Relaxed structures from a DFT study of interstitial H near the interface of amorphous Al2O3 on amorphous SiO2

They can include metastable forms and reference structures, such as a clean host or a free molecule. Learned potentials proposed many of the starting structures, and made any amorphous part.

A periodic cell (Al52HO148Si35, charge -1), relaxed in r2SCAN:
236
Lattice="11 0 0 0 11 0 0 0 24.3453" pbc="T T T"
Al 2.109 8.837 0.026
Al 5.446 1.033 0.087
Al 2.467 2.785 0.073
O 0.924 1.928 0.284
O 2.99 6.145 0.306
Si 7.061 7.512 0.28
O 3.927 8.929 0.302
O 4.13 2.166 0.431
Si 8.9 5.324 0.402
O 10.422 9.835 0.434
Al 5.996 4.909 0.558
O 2.065 10.542 0.654
Al 10.513 2.893 0.827
Al 0.351 0.307 0.975
O 7.649 4.469 1.143
Al 9.933 8.075 1.066
O 5.995 6.622 1.194
O 8.064 8.389 1.24
O 9.702 1.394 1.292
Al 3.634 10.275 1.536
O 9.541 6.2 1.626
O 1.777 8.098 1.609
O 5.115 0.234 1.708
O 2.579 3.521 1.729
Al 2.375 6.448 1.89
O 5.419 4.137 2.029
Al 4.177 2.946 2.107
O 10.869 3.601 2.401
Al 8.536 1.252 2.592
O 10.515 8.485 2.655
O 0.516 10.893 2.714
Al 7.432 9.095 2.845
O 7.494 10.848 2.785
Al 7.127 4.157 2.949
Al 10.309 5.261 2.923
O 1.202 5.572 2.859
Al 5.402 6.821 2.933
Al 1.194 9.229 2.908
O 7.106 2.296 3.01
Al 1.512 3.721 3.132
O 5.837 8.476 3.055
O 3.024 9.938 3.144
Al 5.926 0.886 3.228
O 3.645 6.545 3.201
O 4.416 2.022 3.602
O 8.739 4.463 3.666
O 1.63 2.05 3.916
O 6.32 5.62 3.927
Al 0.28 0.962 4.071
O 9.528 1.368 4.053
O 8.398 8.389 4.114
Al 10.196 7.982 4.341
O 2.747 4.116 4.396
O 10.227 6.251 4.367
O 0.975 8.585 4.553
Al 3.851 10.307 4.647
O 5.537 10.867 4.665
Al 3.023 5.793 4.753
Al 3.136 2.376 4.956
Al 9.12 5.185 5.321
Al 9.345 2.312 5.53
O 10.872 3.136 5.531
O 2.975 0.547 5.588
O 3.564 8.826 5.602
O 0.211 10.929 5.56
O 4.385 5.725 5.824
Al 6.204 5.943 5.751
Al 7.876 8.208 5.803
O 7.997 6.381 6.006
Al 1.885 8.344 5.98
O 8.351 3.654 6.065
O 1.986 6.602 6.121
O 7.96 10.025 6.133
Al 6.495 0.037 6.207
O 6.102 7.726 6.192
O 9.829 8.326 6.218
Al 9.681 10.386 6.507
Al 1.608 0.159 6.619
O 6.552 1.682 6.577
O 3.5 2.98 6.67
O 10.286 5.432 6.729
O 9.403 1.183 6.862
Al 4.724 8.544 6.883
O 6.078 4.607 7.032
Al 10.967 3.887 7.069
Al 7.083 3.18 7.159
Al 4.314 4.557 7.255
O 5.588 10.018 7.263
O 1.703 9.512 7.368
Al 9.801 6.886 7.599
O 1.534 4.228 7.712
O 1.271 1.439 7.758
Al 1.823 5.943 7.813
O 10.146 10.427 8.244
Al 2.512 2.804 8.264
O 3.517 5.865 8.343
Al 10.499 1.278 8.383
O 10.121 3.081 8.425
O 0.447 6.943 8.455
O 8.762 8.091 8.546
O 3.997 8.746 8.526
O 8.692 5.662 8.747
O 7.333 3.276 8.966
O 4.23 3.596 8.973
Al 2.429 9.379 9.025
Al 5.707 9.601 8.999
Al 8.936 9.676 9.271
O 7.322 10.368 9.347
Al 8.959 4.023 9.362
Al 7.727 6.968 9.405
O 6.21 7.9 9.617
O 5.052 0.108 9.725
Al 5.802 3.628 9.842
O 1.918 2.722 9.961
O 2.425 10.851 9.984
Al 3.687 5.324 10.133
O 10.826 1.01 10.221
O 1.739 5.443 10.206
Al 0.667 6.865 10.231
O 1.879 8.202 10.305
O 5.593 5.271 10.396
Al 6.663 0.629 10.528
Al 1.577 1.231 10.834
O 8.284 1.218 10.946
O 9.764 4.146 10.908
O 9.5 9.853 10.889
O 5.899 2.391 11.122
O 7.765 6.713 11.138
O 3.986 6.86 11.114
Al 4.019 10.818 11.119
Si 9.638 0.402 11.247
Al 5.84 6.952 11.209
O 10.306 7.235 11.179
Al 1.502 3.947 11.297
Si 2.915 7.97 11.621
O 3.314 4.14 11.697
O 3.669 9.313 11.884
O 5.799 10.899 11.954
O 3.086 0.98 12.075
Si 9.04 7.058 12.143
O 0.931 2.354 12.215
O 7.576 3.968 12.249
Si 9.158 4.279 12.405
Si 6.423 2.945 12.616
O 0.893 4.93 12.638
O 10.167 0.617 12.759
O 1.982 7.361 12.77
O 5.991 7.761 12.761
O 9.248 5.744 13.058
O 8.562 8.237 13.133
Si 10.777 2.009 13.342
O 5.302 3.854 13.349
Si 3.697 4.021 13.293
O 9.711 3.188 13.425
Si 6.08 0.221 13.517
O 6.845 1.669 13.524
Si 1.634 5.976 13.583
Si 3.228 1.099 13.712
Si 7.062 8.38 13.787
O 3.104 2.684 14.019
O 3.073 5.311 14.053
O 6.871 9.981 14.133
O 4.639 0.485 14.198
O 2.105 0.205 14.432
O 0.689 6.424 14.788
O 0.169 1.778 14.88
O 7 7.626 15.213
Si 1.065 0.647 15.603
O 0.209 10.407 16.126
Si 10.995 6.528 16.227
O 9.823 5.424 16.434
O 10.368 8.002 16.462
O 1.889 1.307 16.797
Si 6.883 7.798 16.815
O 7.14 9.383 17.146
O 1.148 6.29 17.317
O 5.428 7.266 17.281
Si 10.687 9.374 17.261
O 7.841 6.715 17.54
O 8.146 1.18 17.628
O 1.72 3.742 17.663
Si 8.835 5.462 17.733
O 8.117 3.986 17.859
O 3.215 8.295 17.927
O 9.411 9.971 18.021
Si 7.912 10.558 18.023
Si 1.901 2.214 18.122
Si 1.889 5.23 18.264
O 3.45 5.66 18.251
Si 4.231 7.092 18.319
O 0.766 9.102 18.414
Si 8.031 2.524 18.6
O 3.333 2.015 18.852
O 9.728 5.889 19.016
Si 2.247 9.021 19
O 0.776 1.689 19.168
O 2.808 10.494 19.26
O 6.945 10.657 19.315
O 6.627 2.282 19.396
O 1.171 5.245 19.723
O 9.171 2.583 19.76
O 4.693 7.22 19.883
Si 3.362 0.828 19.964
Si 6.377 0.883 20.208
Si 10.716 5.721 20.293
O 2.319 8.105 20.336
O 4.83 0.607 20.469
Si 0.787 1.248 20.761
Si 3.627 7.507 21.089
O 0.141 10.832 21.076
O 2.368 1.222 21.187
Si 9.629 3.114 21.233
O 9.942 4.676 21.234
O 10.944 6.982 21.234
Si 9.497 10.402 21.352
O 0.021 2.388 21.605
O 6.909 0.956 21.702
O 3.322 6.213 21.989
O 4.258 8.671 22.016
O 9.8 9.027 22.263
O 8.499 2.854 22.357
Si 10.91 7.912 22.555
Si 7.941 1.402 22.847
O 9.161 0.351 22.878
O 1.406 8.451 22.894
O 2.534 3.984 23.21
Si 3.453 5.3 23.333
Si 4.912 9.246 23.34
O 5 10.819 23.326
O 5.022 4.883 23.523
O 6.317 8.481 23.613
O 7.893 6.321 23.874
O 10.418 7.216 23.946
H 9.919 10.066 23.962
O 7.066 1.581 24.213
O 9.913 4.217 24.229

A periodic cell (Al52HO148Si35, charge +1), relaxed in r2SCAN:
236
Lattice="11 0 0 0 11 0 0 0 24.3453" pbc="T T T"
Al 2.432 8.399 0.032
Al 5.309 0.948 0.131
Al 2.526 2.915 0.127
O 2.853 6.297 0.175
Si 7.142 7.359 0.186
O 4.266 8.557 0.3
H 9.169 0.976 0.384
O 1.093 1.912 0.398
Si 8.891 5.09 0.384
O 4.056 2.127 0.535
Al 5.994 4.76 0.55
O 2.611 10.221 0.659
Al 1.164 0.164 0.832
Al 10.601 2.798 0.838
O 7.645 4.287 1.121
O 6.086 6.495 1.137
O 9.391 1.523 1.198
Al 9.862 7.71 1.223
O 8.089 8.262 1.206
O 9.544 5.974 1.614
O 5.19 0.153 1.743
O 1.861 7.957 1.669
Al 4.099 9.736 1.734
O 2.62 3.716 1.756
Al 2.352 6.262 1.903
O 5.429 4.086 2.065
Al 4.145 2.947 2.193
O 10.886 3.477 2.406
O 0.716 10.829 2.531
O 10.51 8.514 2.59
Al 8.48 1.251 2.694
O 5.672 8.534 2.718
Al 5.392 6.773 2.841
Al 7.374 9.071 2.762
O 7.52 10.811 2.769
O 1.138 5.497 2.917
Al 1.303 9.128 2.891
Al 7.109 4.12 2.989
Al 10.289 5.112 2.99
O 7.075 2.259 3.118
Al 1.501 3.672 3.211
O 3.659 6.422 3.155
O 3.12 9.762 3.213
Al 5.887 0.86 3.273
O 4.416 1.984 3.634
O 8.736 4.356 3.678
Al 0.381 0.826 3.947
O 1.675 1.987 3.885
O 6.355 5.66 3.874
O 9.664 1.359 3.957
O 8.301 8.34 4.036
O 10.128 6.255 4.299
Al 10.171 7.982 4.313
O 2.769 4.067 4.416
O 0.973 8.5 4.519
Al 3.854 10.244 4.727
O 5.544 10.789 4.665
Al 3.022 5.754 4.789
Al 3.161 2.331 4.999
Al 9.115 5.186 5.349
Al 9.449 2.372 5.421
O 10.902 3.333 5.385
O 0.263 10.864 5.461
O 2.986 0.517 5.599
Al 6.209 5.945 5.732
O 3.544 8.77 5.66
O 4.41 5.698 5.8
Al 7.868 8.212 5.777
O 7.981 6.383 5.989
Al 1.85 8.296 5.997
O 8.394 3.633 6.053
O 1.989 6.556 6.139
O 6.083 7.738 6.11
O 9.812 8.351 6.138
O 7.975 10.04 6.069
Al 6.502 0.015 6.218
Al 9.694 10.404 6.444
O 6.56 1.665 6.55
Al 1.6 0.129 6.61
O 9.514 1.219 6.724
O 3.539 2.949 6.672
O 10.296 5.482 6.706
Al 4.724 8.495 6.928
Al 0.005 3.94 7.011
O 6.108 4.583 6.981
Al 7.114 3.156 7.135
Al 4.349 4.54 7.256
O 5.601 9.981 7.255
O 1.671 9.496 7.366
Al 9.818 6.899 7.62
O 1.274 1.452 7.696
O 1.573 4.225 7.667
Al 1.859 5.932 7.895
O 10.12 10.474 8.184
Al 10.518 1.311 8.336
Al 2.534 2.796 8.25
O 10.138 3.112 8.348
O 3.583 5.88 8.319
O 0.461 6.975 8.441
O 8.762 8.123 8.496
O 3.988 8.766 8.546
O 8.715 5.692 8.725
O 7.362 3.286 8.936
O 4.259 3.602 8.954
Al 2.419 9.397 9.032
Al 5.703 9.624 9.005
Al 8.935 9.709 9.238
Al 8.985 4.042 9.325
O 7.322 10.395 9.325
Al 7.74 6.996 9.381
O 6.213 7.912 9.57
O 5.053 0.143 9.705
Al 5.834 3.644 9.823
O 1.925 2.735 9.931
O 2.421 10.884 9.96
Al 3.726 5.337 10.12
O 1.758 5.464 10.1
O 10.83 1.047 10.175
Al 0.673 6.891 10.227
O 1.882 8.22 10.307
O 5.615 5.289 10.368
Al 6.667 0.661 10.514
Al 1.575 1.255 10.825
O 9.525 9.883 10.843
O 8.291 1.241 10.924
O 9.783 4.161 10.871
O 5.907 2.414 11.101
O 7.768 6.743 11.11
O 3.993 6.871 11.099
O 10.299 7.266 11.142
Al 4.023 10.854 11.105
Si 9.65 0.431 11.211
Al 1.503 3.977 11.25
Al 5.849 6.975 11.179
Si 2.934 7.994 11.613
O 3.309 4.172 11.665
O 3.696 9.335 11.844
O 5.8 10.937 11.937
O 3.06 0.977 12.082
Si 9.042 7.086 12.117
O 0.937 2.404 12.187
O 7.586 3.993 12.208
Si 9.166 4.304 12.367
O 0.892 5.018 12.547
Si 6.428 2.979 12.595
O 10.197 0.646 12.719
O 5.994 7.816 12.708
O 2.005 7.411 12.777
O 9.253 5.769 13.023
O 8.571 8.27 13.101
Si 10.786 2.042 13.314
O 5.302 3.895 13.312
Si 3.694 4.046 13.265
O 9.722 3.221 13.397
Si 6.088 0.257 13.499
O 6.849 1.708 13.509
Si 1.626 6.015 13.552
Si 3.233 1.118 13.716
Si 7.066 8.422 13.736
O 3.113 2.708 13.997
O 3.047 5.322 14.029
O 6.889 10.018 14.106
O 4.649 0.509 14.189
O 2.132 0.241 14.496
O 0.663 6.44 14.759
O 0.176 1.811 14.856
O 6.986 7.64 15.149
Si 1.044 0.685 15.614
O 0.17 10.452 16.136
Si 10.966 6.561 16.194
O 9.775 5.477 16.409
O 10.361 8.041 16.47
Si 6.826 7.825 16.736
O 1.799 1.332 16.871
O 7.105 9.418 17.055
O 5.35 7.326 17.184
O 1.107 6.302 17.295
Si 10.662 9.414 17.267
O 7.75 6.743 17.506
O 8.106 1.212 17.57
Si 8.792 5.535 17.705
O 1.649 3.759 17.775
O 8.12 4.035 17.89
O 3.17 8.369 17.915
Si 7.878 10.579 17.918
O 9.374 10 18.04
Si 1.84 2.225 18.192
Si 1.827 5.278 18.287
O 3.387 5.72 18.265
Si 4.186 7.145 18.255
O 0.728 9.181 18.454
Si 8.009 2.547 18.556
O 3.272 2.024 18.928
O 9.683 6.051 18.968
Si 2.214 9.052 19.018
O 0.733 1.674 19.275
O 6.975 10.647 19.267
O 6.602 2.283 19.359
O 2.774 10.501 19.412
O 9.141 2.539 19.745
O 1.086 5.342 19.743
O 4.703 7.282 19.807
Si 3.327 0.859 20.053
Si 6.359 0.866 20.127
Si 10.621 5.831 20.266
O 2.3 8.094 20.331
O 4.825 0.672 20.533
Si 0.757 1.427 20.887
Si 3.648 7.513 21.021
O 9.746 4.787 21.134
Si 9.538 3.216 21.17
O 2.334 1.287 21.292
O 10.854 7.026 21.305
O 10.968 0.125 21.429
O 7.102 0.778 21.538
O 10.979 2.624 21.639
O 3.367 6.191 21.901
O 4.286 8.63 22.005
O 8.376 2.925 22.269
O 9.829 9.077 22.365
Si 10.962 7.914 22.637
Si 7.73 1.536 22.774
Si 10.207 10.581 22.751
O 1.481 8.386 22.946
O 8.945 0.531 23.237
O 2.471 4.043 23.213
Si 3.413 5.344 23.271
Si 5.087 9.084 23.297
O 6.507 8.294 23.419
O 5.191 10.653 23.377
O 4.936 4.863 23.583
O 8.008 6.156 23.837
O 6.759 1.799 24.031
O 10.487 7.271 24.044
O 0.001 10.498 24.138
O 9.972 4.066 24.19

A periodic cell (Al52HO148Si35, charge -1), relaxed in r2SCAN:
236
Lattice="11 0 0 0 11 0 0 0 24.3453" pbc="T T T"
Al 2.621 2.797 0.07
Al 6.188 3.94 0.221
Al 5.735 0.991 0.31
O 1.046 2.002 0.253
O 3.117 6.13 0.316
Si 7.032 7.224 0.309
O 3.993 8.994 0.258
Si 8.922 5.108 0.36
O 4.198 2.009 0.46
O 2.209 10.6 0.704
Al 10.595 2.867 0.826
Al 0.547 0.409 0.988
H 7.233 1.085 1.079
O 7.789 4.164 1.084
Al 9.8 7.762 1.145
O 8.034 8.239 1.224
O 6.097 6.396 1.296
O 9.822 1.394 1.356
O 1.833 8.099 1.532
O 9.605 6.012 1.557
Al 3.705 10.214 1.616
O 2.698 3.487 1.75
O 5.12 0.192 1.881
O 5.593 3.761 1.891
Al 2.436 6.441 1.864
Al 4.224 2.756 2.157
O 10.945 3.573 2.387
Al 8.498 1.157 2.522
O 10.506 8.441 2.558
O 0.546 10.817 2.673
O 1.246 5.556 2.819
Al 7.401 8.988 2.843
Al 10.361 5.175 2.937
Al 5.436 6.685 2.898
Al 1.217 9.168 2.861
Al 7.137 4.035 2.951
O 7.531 10.722 2.956
Al 1.577 3.683 3.114
O 5.82 8.359 3.091
O 3.666 6.477 3.199
O 3.023 9.848 3.187
O 7.171 2.211 3.276
Al 5.991 0.813 3.365
O 8.764 4.425 3.625
O 4.432 1.972 3.718
O 1.642 1.989 3.887
O 6.269 5.433 3.927
Al 0.283 0.896 4.028
O 9.555 1.293 3.997
O 8.408 8.283 4.087
O 10.245 6.205 4.339
Al 10.193 7.934 4.307
O 2.714 4.072 4.442
O 0.952 8.522 4.5
Al 3.017 5.755 4.74
Al 3.838 10.252 4.688
O 5.52 10.785 4.749
Al 3.121 2.323 4.985
Al 9.115 5.128 5.289
Al 9.32 2.264 5.439
O 10.838 3.12 5.483
O 0.209 10.864 5.53
O 2.953 0.498 5.613
O 3.534 8.769 5.632
Al 6.185 5.854 5.733
O 4.362 5.677 5.834
Al 7.856 8.135 5.776
O 8.321 3.594 6.023
O 7.978 6.311 5.963
Al 1.843 8.306 5.956
O 1.954 6.563 6.09
O 7.953 9.945 6.13
O 6.087 7.643 6.184
O 9.834 8.264 6.194
Al 6.494 10.961 6.259
Al 9.666 10.347 6.47
Al 1.576 0.115 6.617
O 6.528 1.594 6.681
O 3.474 2.928 6.698
O 10.264 5.39 6.706
O 9.395 1.147 6.798
Al 4.709 8.454 6.894
Al 10.933 3.837 7.036
O 6.055 4.537 7.036
Al 7.081 3.119 7.151
Al 4.29 4.508 7.254
O 5.59 9.916 7.281
O 1.661 9.468 7.36
Al 9.795 6.851 7.57
O 1.233 1.401 7.75
O 1.491 4.185 7.705
Al 1.793 5.899 7.766
O 10.107 10.403 8.22
Al 10.458 1.242 8.348
Al 2.47 2.767 8.264
O 3.478 5.826 8.325
O 10.087 3.037 8.399
O 0.433 6.898 8.432
O 8.755 8.052 8.527
O 3.966 8.701 8.537
O 8.684 5.623 8.728
O 7.328 3.242 8.965
O 4.196 3.578 8.99
Al 2.402 9.352 9.007
Al 5.675 9.549 9.008
Al 8.949 3.989 9.349
Al 8.909 9.639 9.251
Al 7.718 6.928 9.377
O 7.293 10.321 9.357
O 6.194 7.847 9.586
O 5.021 0.076 9.709
Al 5.79 3.6 9.816
O 1.888 2.688 9.966
O 2.393 10.826 9.977
Al 3.662 5.274 10.108
O 10.788 0.983 10.206
O 1.714 5.404 10.217
Al 0.652 6.828 10.203
O 1.853 8.172 10.278
O 5.579 5.236 10.381
Al 6.63 0.602 10.506
Al 1.532 1.198 10.826
O 9.764 4.111 10.896
O 9.482 9.818 10.869
O 8.248 1.179 10.951
O 5.87 2.372 11.106
O 7.756 6.677 11.114
O 3.97 6.819 11.077
Al 3.982 10.8 11.104
Si 9.607 0.366 11.233
Al 5.821 6.913 11.166
O 10.3 7.198 11.161
Al 1.473 3.92 11.302
Si 2.907 7.938 11.572
O 3.288 4.109 11.698
O 3.664 9.276 11.842
O 5.755 10.9 11.939
O 3.033 0.921 12.103
Si 9.029 7.023 12.115
O 0.901 2.323 12.216
O 7.559 3.951 12.214
Si 9.141 4.251 12.385
Si 6.4 2.937 12.588
O 10.141 0.58 12.75
O 0.877 4.895 12.665
O 1.982 7.336 12.726
O 5.974 7.769 12.694
O 9.232 5.715 13.041
O 8.554 8.21 13.102
Si 10.741 1.976 13.331
O 5.291 3.852 13.335
Si 3.683 4.008 13.286
O 9.672 3.153 13.413
Si 6.064 0.221 13.491
O 6.822 1.669 13.511
Si 1.632 5.973 13.56
Si 3.218 1.082 13.73
Si 7.044 8.384 13.714
O 3.103 2.67 14.021
O 3.062 5.3 14.052
O 6.883 9.984 14.076
O 4.634 0.465 14.204
O 2.123 0.225 14.542
O 0.703 6.519 14.744
O 0.128 1.758 14.877
O 6.936 7.641 15.145
Si 1.058 0.708 15.664
Si 0.048 6.604 16.194
O 0.242 10.479 16.272
O 9.853 5.517 16.351
O 10.438 8.071 16.529
Si 6.869 7.875 16.731
O 1.821 1.453 16.856
O 7.213 9.465 17.003
O 1.227 6.317 17.242
O 5.418 7.42 17.273
O 7.814 6.782 17.448
Si 10.725 9.418 17.374
O 8.23 1.243 17.538
Si 8.86 5.581 17.635
O 8.172 4.088 17.779
O 1.684 3.82 17.886
Si 7.95 10.621 17.909
O 3.222 8.407 17.994
O 9.422 10.002 18.126
Si 1.867 2.267 18.23
Si 1.916 5.357 18.32
O 3.483 5.772 18.313
Si 4.265 7.211 18.356
Si 8.087 2.613 18.482
O 0.772 9.149 18.566
O 3.312 2.048 18.925
O 9.769 6.118 18.869
Si 2.273 9.067 19.121
O 6.647 2.354 19.218
O 6.974 10.719 19.197
O 0.783 1.646 19.293
O 2.805 10.539 19.457
O 9.226 2.691 19.651
O 1.166 5.54 19.749
O 4.796 7.351 19.895
Si 6.391 0.969 20.046
Si 3.364 0.906 20.077
Si 10.678 6.014 20.207
O 2.407 8.115 20.418
O 4.879 0.748 20.506
Si 0.802 1.502 20.933
Si 9.642 3.39 21.071
O 9.835 4.96 21.07
O 10.808 7.273 21.17
Si 3.773 7.61 21.152
O 2.386 1.349 21.31
O 7.186 0.978 21.413
O 0.079 2.808 21.529
O 10.989 0.281 21.576
O 4.349 8.865 22.014
O 8.438 3.158 22.113
O 3.553 6.312 22.063
O 9.687 9.251 22.238
Si 10.851 8.117 22.547
Si 7.759 1.805 22.637
O 1.38 8.603 22.838
Si 10.052 10.716 22.797
O 8.884 0.782 23.177
O 2.733 3.995 23.2
Si 3.657 5.315 23.368
Si 5.11 9.211 23.389
O 5.202 4.85 23.516
O 5.618 10.707 23.502
O 6.581 2.35 23.648
O 6.292 8.129 23.569
O 8.012 6.166 23.863
O 10.416 7.42 23.93
O 10.021 4.123 24.121
O 10.778 10.379 24.188
Al 2.149 8.941 24.322

A periodic cell (Al52HO148Si35, charge -1), relaxed in r2SCAN:
236
Lattice="11 0 0 0 11 0 0 0 24.3453" pbc="T T T"
Al 2.097 8.818 0.024
Al 5.386 1.098 0.105
Al 2.478 2.917 0.155
O 10.513 9.734 0.228
Si 9.066 5.529 0.348
O 3.011 6.209 0.315
Si 7.046 7.587 0.265
O 3.924 8.953 0.259
O 0.981 2.057 0.402
O 4.101 2.231 0.491
Al 6.145 4.986 0.518
O 2.088 10.552 0.563
Al 0.356 0.317 0.8
Al 10.513 2.971 0.845
O 7.786 4.583 1.133
Al 9.924 8.161 1.053
O 9.668 1.453 1.202
O 6.004 6.693 1.19
O 8.056 8.469 1.212
Al 3.625 10.31 1.499
O 1.763 8.115 1.616
O 5.109 0.263 1.7
O 9.55 6.322 1.708
O 2.643 3.707 1.777
Al 2.393 6.469 1.911
O 5.52 4.204 1.981
Al 4.229 3.075 2.129
O 10.877 3.67 2.422
Al 8.553 1.303 2.548
O 10.478 8.611 2.644
O 0.522 10.961 2.59
Al 7.427 9.152 2.833
O 7.504 10.905 2.762
Al 7.199 4.226 2.905
O 1.212 5.639 2.917
Al 5.425 6.868 2.927
Al 1.175 9.297 2.867
O 7.139 2.353 2.988
Al 10.316 5.325 2.957
O 5.83 8.534 3.047
O 3.01 9.997 3.109
Al 5.943 0.951 3.207
Al 1.518 3.782 3.162
O 3.67 6.578 3.205
O 4.454 2.112 3.598
O 8.772 4.507 3.702
O 1.657 2.091 3.891
O 6.353 5.679 3.925
Al 0.309 0.992 3.979
O 9.568 1.434 3.996
O 8.384 8.44 4.107
Al 10.188 8.056 4.323
O 2.749 4.162 4.435
O 10.226 6.33 4.391
O 0.978 8.637 4.514
Al 3.86 10.353 4.607
O 5.543 10.928 4.643
Al 3.029 5.843 4.755
Al 3.159 2.423 4.95
Al 9.137 5.247 5.342
Al 9.386 2.391 5.47
O 10.896 3.244 5.495
O 0.233 10.979 5.495
O 2.997 0.595 5.562
O 3.565 8.878 5.568
Al 6.218 5.992 5.744
O 4.396 5.777 5.826
Al 7.878 8.268 5.799
Al 1.882 8.4 5.945
O 8.014 6.443 6.037
O 8.381 3.702 6.079
O 1.994 6.662 6.115
O 7.961 10.088 6.121
Al 6.49 0.091 6.193
O 6.107 7.779 6.173
O 9.838 8.405 6.204
Al 9.692 10.448 6.463
Al 1.616 0.212 6.576
O 6.55 1.729 6.59
O 3.521 3.018 6.676
O 10.305 5.492 6.744
O 9.446 1.249 6.8
Al 4.721 8.592 6.851
O 6.092 4.653 7.027
Al 10.979 3.94 7.06
Al 7.101 3.225 7.154
O 5.585 10.063 7.246
Al 4.328 4.603 7.252
O 1.705 9.565 7.339
Al 9.806 6.944 7.595
O 1.281 1.483 7.73
O 1.545 4.276 7.708
Al 1.829 5.995 7.799
Al 2.52 2.846 8.25
O 10.137 10.489 8.209
Al 10.509 1.327 8.349
O 3.52 5.905 8.342
O 10.135 3.125 8.415
O 0.458 6.996 8.459
O 8.761 8.135 8.535
O 3.998 8.775 8.501
O 8.71 5.708 8.766
O 7.348 3.319 8.966
O 4.241 3.646 8.982
Al 2.427 9.405 8.999
Al 5.708 9.63 8.98
Al 8.937 9.727 9.236
O 7.321 10.408 9.323
Al 8.973 4.063 9.359
Al 7.739 7.013 9.414
O 6.216 7.939 9.633
O 5.053 0.13 9.722
Al 5.818 3.661 9.843
O 1.925 2.748 9.948
O 2.426 10.867 9.974
Al 3.699 5.35 10.125
O 10.831 1.042 10.198
O 1.746 5.472 10.216
Al 0.674 6.896 10.232
O 1.892 8.231 10.303
O 5.609 5.3 10.411
Al 6.666 0.652 10.52
Al 1.582 1.253 10.812
O 8.288 1.241 10.937
O 9.765 4.16 10.915
O 9.507 9.88 10.857
O 5.913 2.412 11.118
O 3.997 6.885 11.116
Al 4.019 10.83 11.107
Si 9.646 0.428 11.221
O 7.777 6.755 11.15
Al 5.85 6.979 11.223
O 10.323 7.262 11.202
Al 1.513 3.967 11.289
Si 2.922 7.992 11.619
O 3.322 4.151 11.697
O 3.673 9.335 11.897
O 5.815 10.904 11.947
O 3.101 1.005 12.055
O 0.942 2.363 12.207
Si 9.052 7.08 12.159
O 7.587 3.98 12.28
Si 9.17 4.292 12.415
Si 6.432 2.95 12.618
O 0.904 4.936 12.641
O 10.171 0.63 12.739
O 1.996 7.371 12.771
O 6 7.753 12.802
O 9.258 5.759 13.065
O 8.569 8.246 13.17
Si 10.789 2.012 13.334
Si 3.7 4.016 13.29
O 9.737 3.203 13.436
O 5.303 3.843 13.358
Si 6.082 0.225 13.512
O 6.853 1.67 13.524
Si 1.655 5.981 13.576
Si 3.227 1.1 13.691
Si 7.067 8.387 13.821
O 3.095 2.681 14.018
O 3.088 5.311 14.055
O 4.637 0.491 14.188
O 6.863 9.99 14.156
O 2.1 0.174 14.379
O 0.716 6.418 14.793
O 0.175 1.742 14.874
O 7.014 7.664 15.27
Si 1.063 0.583 15.562
O 0.189 10.348 16.09
Si 0.026 6.438 16.233
O 9.814 5.368 16.395
O 10.432 7.915 16.527
O 1.92 1.193 16.767
Si 6.862 7.721 16.875
O 1.163 6.074 17.305
O 5.417 7.113 17.288
O 7.075 9.293 17.341
Si 10.718 9.324 17.259
O 8.148 1.073 17.608
O 7.836 6.62 17.555
Si 8.858 5.385 17.713
O 1.591 3.533 17.803
O 3.112 7.99 17.844
O 8.198 3.884 17.873
O 9.438 9.877 18.048
Si 7.951 10.477 18.093
Si 1.838 1.987 18.159
Si 1.876 5.042 18.303
O 3.459 5.425 18.283
Si 4.204 6.883 18.304
O 0.812 9.126 18.412
Si 8.042 2.419 18.583
O 3.246 1.866 18.948
Si 2.302 8.879 18.911
O 9.765 5.821 18.981
O 3.082 10.274 19.02
O 0.723 1.25 19.102
O 6.576 2.213 19.27
O 7.256 10.664 19.553
O 9.116 2.363 19.817
O 1.18 5.16 19.766
Si 3.392 0.569 19.917
O 4.657 7.152 19.852
Si 6.407 0.891 20.218
Si 10.698 5.588 20.282
O 2.314 8.096 20.331
O 4.884 0.467 20.423
Si 0.726 0.988 20.737
O 2.292 0.675 21.113
Si 3.638 7.516 21.081
Si 9.753 2.941 21.213
O 9.868 4.527 21.158
O 10.888 6.817 21.269
O 10.727 10.869 21.29
O 0.267 2.399 21.381
O 6.885 1.238 21.683
O 3.364 6.251 22.013
O 4.26 8.731 21.959
O 9.819 8.879 22.307
O 8.892 2.558 22.519
Si 10.868 7.7 22.598
Si 7.865 1.382 22.939
Si 10.14 10.388 22.851
O 1.347 8.258 22.956
O 8.658 0.007 23.127
O 2.589 4.041 23.226
Si 4.905 9.296 23.306
O 5.019 10.874 23.309
H 0.062 0.506 23.375
Si 3.512 5.352 23.364
O 5.08 4.945 23.538
O 6.305 8.529 23.57
O 7.853 6.378 23.862
O 10.288 7.006 23.978
O 6.958 1.761 24.221
O 10.018 4.333 24.233
